Relaxed structures from a DFT study of these cases:
- cleavage on the (101) plane of WSi2 (I4/mmm); C11b structure
- the (101) surface of WSi2 (I4/mmm); C11b structure, cut between atomic planes 0.98 Å apart, with Si outermost on both sides

They can include metastable forms, forms that only their symmetry keeps from distorting, and reference structures, such as a clean host or a free molecule. Many lattices were held, and may come from another functional. Learned potentials proposed many of the starting structures, and made any amorphous part.

A slab (12 Si and 6 W atoms), relaxed in r2SCAN with the first 4 atoms held:
18
Lattice="3.2106 0 0 1.6053 4.2176 0 0 0 29.3" pbc="T T F"
W 3.21 3.666 13.182
Si 3.21 1.25 14.176
Si 1.605 3.086 15.156
W 1.605 0.67 16.151
Si 3.21 3.733 6.367
W 3.21 1.283 7.323
Si 1.605 3.058 8.192
Si 1.605 0.648 9.202
W 3.21 2.455 10.234
Si 3.21 0.042 11.195
Si 1.605 1.862 12.182
Si 3.21 2.474 17.151
Si 3.21 0.077 18.137
W 1.605 1.881 19.099
Si 3.21 3.688 20.131
Si 3.21 1.278 21.14
W 1.605 3.053 22.009
Si 1.605 0.603 22.966
